Relaxed structures: P312 SrGeTeO6(0001) on P63/mmc MoTe2(0001)

4 cells of SrGeTeO6(0001) on 9 of MoTe2(0001), with [2-1-10] along [11-20]; the film is strained by +5.0% and +5.0% in the plane and −4.2% along its normal. The learned potential PET-MAD placed the film on the substrate, for up to three pairs of terminations. DFT then relaxed up to 6 Å on each side of the interface, with the rest of the substrate held and the rest of the film rigid, and the same atoms of each slab alone.

The interface (16 Ge, 36 Mo, 96 O, 16 Sr and 88 Te atoms), relaxed in r2SCAN+rVV10:
252
Lattice="10.6375 0 0 -5.3187 9.2123 0 0 0 60.48" pbc="T T F"
Te 1.768 1.024 6.677
Te 5.314 1.024 6.677
Te 8.86 1.024 6.677
Te -0.005 4.094 6.677
Te 3.541 4.094 6.677
Te 7.087 4.094 6.677
Te -1.778 7.165 6.677
Te 1.768 7.165 6.677
Te 5.314 7.165 6.677
Mo -0.007 2.048 8.467
Mo 3.539 2.048 8.467
Mo 7.085 2.048 8.467
Mo -1.78 5.119 8.467
Mo 1.766 5.119 8.467
Mo 5.312 5.119 8.467
Mo -3.553 8.19 8.467
Mo -0.007 8.19 8.467
Mo 3.539 8.19 8.467
Te 1.767 1.024 10.261
Te 5.313 1.024 10.261
Te 8.859 1.024 10.261
Te -0.006 4.094 10.261
Te 3.54 4.094 10.261
Te 7.086 4.094 10.261
Te -1.779 7.165 10.261
Te 1.767 7.165 10.261
Te 5.313 7.165 10.261
Te 0 2.047 13.738
Te 3.546 2.047 13.738
Te 7.092 2.047 13.738
Te -1.773 5.118 13.738
Te 1.773 5.118 13.738
Te 5.319 5.118 13.738
Te -3.546 8.189 13.738
Te 0 8.189 13.738
Te 3.546 8.189 13.738
Mo 1.773 1.024 15.534
Mo 5.319 1.024 15.534
Mo 8.865 1.024 15.534
Mo 0 4.094 15.534
Mo 3.546 4.094 15.534
Mo 7.092 4.094 15.534
Mo -1.773 7.165 15.534
Mo 1.773 7.165 15.534
Mo 5.319 7.165 15.534
Te 0 2.047 17.329
Te 3.546 2.047 17.329
Te 7.092 2.047 17.329
Te -1.773 5.118 17.329
Te 1.773 5.118 17.329
Te 5.319 5.118 17.329
Te -3.546 8.189 17.329
Te 0 8.189 17.329
Te 3.546 8.189 17.329
Te 1.773 1.024 20.858
Te 5.319 1.024 20.858
Te 8.865 1.024 20.858
Te 0 4.094 20.858
Te 3.546 4.094 20.858
Te 7.092 4.094 20.858
Te -1.773 7.165 20.858
Te 1.773 7.165 20.858
Te 5.319 7.165 20.858
Mo 0 2.047 22.653
Mo 3.546 2.047 22.653
Mo 7.092 2.047 22.653
Mo -1.773 5.118 22.653
Mo 1.773 5.118 22.653
Mo 5.319 5.118 22.653
Mo -3.546 8.189 22.653
Mo 0 8.189 22.653
Mo 3.546 8.189 22.653
Te 1.773 1.024 24.449
Te 5.319 1.024 24.449
Te 8.865 1.024 24.449
Te 0 4.094 24.449
Te 3.546 4.094 24.449
Te 7.092 4.094 24.449
Te -1.773 7.165 24.449
Te 1.773 7.165 24.449
Te 5.319 7.165 24.449
Te 0.002 2.074 27.919
Te 7.11 2.074 27.924
Te -1.764 5.177 27.941
Te 1.79 5.166 27.926
Te 5.322 5.166 27.926
Te -3.55 8.227 27.926
Te 0.022 8.229 27.92
Te 3.555 2.068 27.951
Te 3.559 8.226 27.958
Mo 1.746 1.037 29.728
Mo 5.361 1.033 29.728
Mo 8.88 1.069 29.738
Mo 0.031 4.114 29.703
Mo 3.558 4.144 29.717
Mo 7.077 4.12 29.706
Mo 1.771 7.213 29.739
Mo 5.34 7.204 29.746
Mo -1.761 7.267 29.725
Te -1.759 5.194 31.423
Te 3.555 2.042 31.456
Te 0.01 2.088 31.534
Te 7.103 2.083 31.523
Te 1.768 5.162 31.506
Te 5.339 5.155 31.523
Te -3.541 8.234 31.571
Te 0.017 8.233 31.572
Te 3.554 8.229 31.553
Sr -1.935 3.701 34.317
Sr 3.422 3.797 34.255
O 1.89 1.015 35.129
O 7.218 1.052 35.12
O 1.243 3.731 35.117
O 6.508 3.752 35.103
O -0.778 5.569 35.142
O -3.433 6.428 35.091
O 1.895 6.423 35.098
O -1.293 8.37 35.148
O -0.801 1.871 35.176
O 4.486 1.906 35.173
O 4.545 5.613 35.16
O 4.02 8.38 35.178
Ge 3.44 0.628 36.183
Ge 8.759 0.639 36.205
Ge 0.801 5.314 36.223
Ge 6.115 5.332 36.234
Te -1.868 6.849 36.18
Te 3.443 6.862 36.209
Te 0.804 2.161 36.259
Te 6.103 2.176 36.252
O -0.247 0.901 37.317
O 5.078 0.89 37.292
O 2.455 1.987 37.295
O 7.771 2.016 37.28
O 0.167 3.745 37.264
O 5.485 3.752 37.276
O -2.876 5.488 37.258
O 2.437 5.501 37.276
O -0.228 6.574 37.269
O 5.086 6.582 37.296
O -2.505 8.354 37.281
O 2.793 8.372 37.297
Sr -4.531 8.347 38.833
Sr 0.771 8.338 38.832
Sr -1.857 3.755 38.851
Sr 3.458 3.755 38.851
O 1.862 0.961 40.321
O 7.181 0.961 40.321
O -0.829 1.908 40.322
O 4.489 1.908 40.322
O 1.335 3.766 40.321
O 6.654 3.766 40.321
O -0.797 5.567 40.321
O 4.521 5.567 40.321
O -3.489 6.514 40.322
O 1.83 6.514 40.322
O -1.324 8.372 40.321
O 3.995 8.372 40.321
Ge 3.449 0.676 41.386
Ge 8.768 0.676 41.386
Te 0.79 2.211 41.388
Te 6.109 2.211 41.388
Ge 0.79 5.282 41.386
Ge 6.108 5.282 41.386
Te -1.869 6.817 41.388
Te 3.45 6.817 41.388
O -0.198 0.861 42.422
O 5.12 0.861 42.422
O 2.453 2.032 42.42
O 7.772 2.032 42.42
O 0.115 3.743 42.421
O 5.434 3.743 42.421
O -2.858 5.467 42.422
O 2.461 5.467 42.422
O -0.206 6.638 42.42
O 5.113 6.638 42.42
O -2.544 8.349 42.421
O 2.775 8.349 42.421
Sr -1.868 3.748 44.015
Sr 3.451 3.748 44.015
Sr -4.527 8.354 44.015
Sr 0.791 8.354 44.015
O 1.862 0.961 45.489
O 7.181 0.961 45.489
O -0.829 1.908 45.491
O 4.489 1.908 45.491
O 1.335 3.766 45.489
O 6.654 3.766 45.489
O -0.797 5.567 45.489
O 4.521 5.567 45.489
O -3.489 6.514 45.491
O 1.83 6.514 45.491
O -1.324 8.372 45.489
O 3.995 8.372 45.489
Ge 3.449 0.676 46.554
Ge 8.768 0.676 46.554
Te 0.79 2.211 46.556
Te 6.109 2.211 46.556
Ge 0.79 5.282 46.554
Ge 6.108 5.282 46.554
Te -1.869 6.817 46.556
Te 3.45 6.817 46.556
O -0.198 0.861 47.59
O 5.12 0.861 47.59
O 2.453 2.032 47.589
O 7.772 2.032 47.589
O 0.115 3.743 47.59
O 5.434 3.743 47.59
O -2.858 5.467 47.59
O 2.461 5.467 47.59
O -0.206 6.638 47.589
O 5.113 6.638 47.589
O -2.544 8.349 47.59
O 2.775 8.349 47.59
Sr -1.861 3.741 49.181
Sr 3.458 3.741 49.181
Sr -4.534 8.358 49.166
Sr 0.785 8.358 49.166
O 1.807 0.907 50.71
O 7.126 0.907 50.71
O -0.857 1.972 50.726
O 4.462 1.972 50.726
O 1.443 3.763 50.707
O 6.761 3.763 50.707
O -0.821 5.504 50.708
O 4.498 5.504 50.708
O -3.524 6.58 50.695
O 1.795 6.58 50.695
O -1.274 8.366 50.724
O 4.045 8.366 50.724
Te -1.875 6.779 51.747
Te 3.444 6.779 51.747
Ge 3.432 0.717 51.766
Ge 8.751 0.717 51.766
Te 0.797 2.251 51.805
Te 6.116 2.251 51.805
Ge 0.81 5.241 51.808
Ge 6.129 5.241 51.808
O -0.29 0.93 52.838
O 5.029 0.93 52.838
O 0.204 3.777 52.828
O 5.523 3.777 52.828
O -0.231 6.558 52.823
O 5.088 6.558 52.823
O 2.355 1.797 52.911
O 7.673 1.797 52.911
O -2.968 5.643 52.885
O 2.351 5.643 52.885
O -2.344 8.354 52.893
O 2.975 8.354 52.893
Sr -4.479 8.372 53.819
Sr 0.839 8.372 53.819

The strained slab of P312 SrGeTeO6(0001) alone (16 Ge, 96 O, 16 Sr and 16 Te atoms), relaxed in r2SCAN+rVV10:
144
Lattice="10.6375 0 0 -5.3187 9.2123 0 0 0 33.6" pbc="T T F"
Sr -1.922 3.768 6.974
Sr 3.397 3.768 6.975
O 1.89 1.053 7.915
O 7.208 1.052 7.915
O 1.258 3.753 7.901
O 6.577 3.753 7.901
O -3.43 6.424 7.894
O 1.889 6.424 7.894
O -0.838 1.952 7.971
O 4.481 1.952 7.972
O -0.798 5.554 7.961
O 4.521 5.554 7.96
O -1.296 8.383 7.97
O 4.024 8.383 7.971
Ge 3.429 0.645 8.991
Ge 8.748 0.645 8.991
Te 0.795 2.185 9.046
Te 6.114 2.185 9.046
Ge 0.802 5.333 9.03
Ge 6.121 5.332 9.03
Te -1.878 6.863 8.995
Te 3.441 6.863 8.995
O -0.252 0.907 10.082
O 5.067 0.907 10.081
O 2.439 1.995 10.097
O 7.757 1.994 10.097
O 0.187 3.766 10.064
O 5.506 3.765 10.065
O -2.885 5.52 10.081
O 2.434 5.52 10.081
O -0.229 6.59 10.069
O 5.09 6.59 10.069
O -2.525 8.371 10.087
O 2.794 8.371 10.086
Sr -1.863 3.765 11.639
Sr 3.456 3.765 11.639
Sr -4.542 8.356 11.625
Sr 0.777 8.356 11.624
O 1.859 0.973 13.116
O 7.178 0.973 13.116
O -0.832 1.92 13.118
O 4.487 1.92 13.118
O 1.332 3.778 13.117
O 6.651 3.778 13.117
O -0.8 5.579 13.116
O 4.519 5.579 13.116
O -3.492 6.526 13.118
O 1.827 6.526 13.118
O -1.327 8.384 13.117
O 3.992 8.384 13.117
Ge 3.446 0.688 14.182
Ge 8.765 0.688 14.182
Te 0.787 2.223 14.183
Te 6.106 2.223 14.183
Ge 0.787 5.294 14.182
Ge 6.105 5.294 14.182
Te -1.872 6.829 14.183
Te 3.447 6.829 14.183
O -0.201 0.873 15.217
O 5.117 0.873 15.217
O 2.451 2.044 15.216
O 7.769 2.044 15.216
O 0.113 3.755 15.217
O 5.431 3.755 15.217
O -2.861 5.479 15.217
O 2.458 5.479 15.217
O -0.209 6.65 15.216
O 5.11 6.65 15.216
O -2.547 8.361 15.217
O 2.772 8.361 15.217
Sr -1.871 3.76 16.811
Sr 3.448 3.76 16.811
Sr -4.53 8.366 16.811
Sr 0.789 8.366 16.811
O 1.859 0.973 18.285
O 7.178 0.973 18.285
O -0.832 1.92 18.286
O 4.487 1.92 18.286
O 1.332 3.778 18.285
O 6.651 3.778 18.285
O -0.8 5.579 18.285
O 4.519 5.579 18.285
O -3.492 6.526 18.286
O 1.827 6.526 18.286
O -1.327 8.384 18.285
O 3.992 8.384 18.285
Ge 3.446 0.688 19.35
Ge 8.765 0.688 19.35
Te 0.787 2.223 19.352
Te 6.106 2.223 19.352
Ge 0.787 5.294 19.35
Ge 6.105 5.294 19.35
Te -1.872 6.829 19.352
Te 3.447 6.829 19.352
O -0.201 0.873 20.385
O 5.117 0.873 20.385
O 2.451 2.044 20.384
O 7.769 2.044 20.384
O 0.113 3.755 20.385
O 5.431 3.755 20.385
O -2.861 5.479 20.385
O 2.458 5.479 20.385
O -0.209 6.65 20.384
O 5.11 6.65 20.384
O -2.547 8.361 20.385
O 2.772 8.361 20.385
Sr -1.864 3.753 21.977
Sr 3.455 3.753 21.977
Sr -4.537 8.37 21.961
Sr 0.782 8.37 21.961
O 1.804 0.919 23.506
O 7.123 0.919 23.506
O -0.86 1.984 23.521
O 4.459 1.984 23.521
O 1.44 3.775 23.503
O 6.758 3.775 23.503
O -0.824 5.516 23.504
O 4.495 5.516 23.504
O -3.527 6.592 23.49
O 1.792 6.592 23.49
O -1.277 8.378 23.519
O 4.042 8.378 23.519
Te -1.878 6.791 24.543
Te 3.441 6.791 24.543
Ge 3.429 0.729 24.561
Ge 8.748 0.729 24.561
Te 0.794 2.263 24.601
Te 6.113 2.263 24.601
Ge 0.807 5.253 24.603
Ge 6.126 5.253 24.603
O -0.293 0.942 25.633
O 5.026 0.942 25.633
O 0.201 3.789 25.624
O 5.52 3.789 25.624
O -0.234 6.57 25.618
O 5.085 6.57 25.618
O 2.352 1.809 25.706
O 7.67 1.809 25.706
O -2.971 5.655 25.681
O 2.348 5.655 25.681
O -2.347 8.366 25.688
O 2.972 8.366 25.688
Sr -4.482 8.384 26.615
Sr 0.836 8.384 26.615
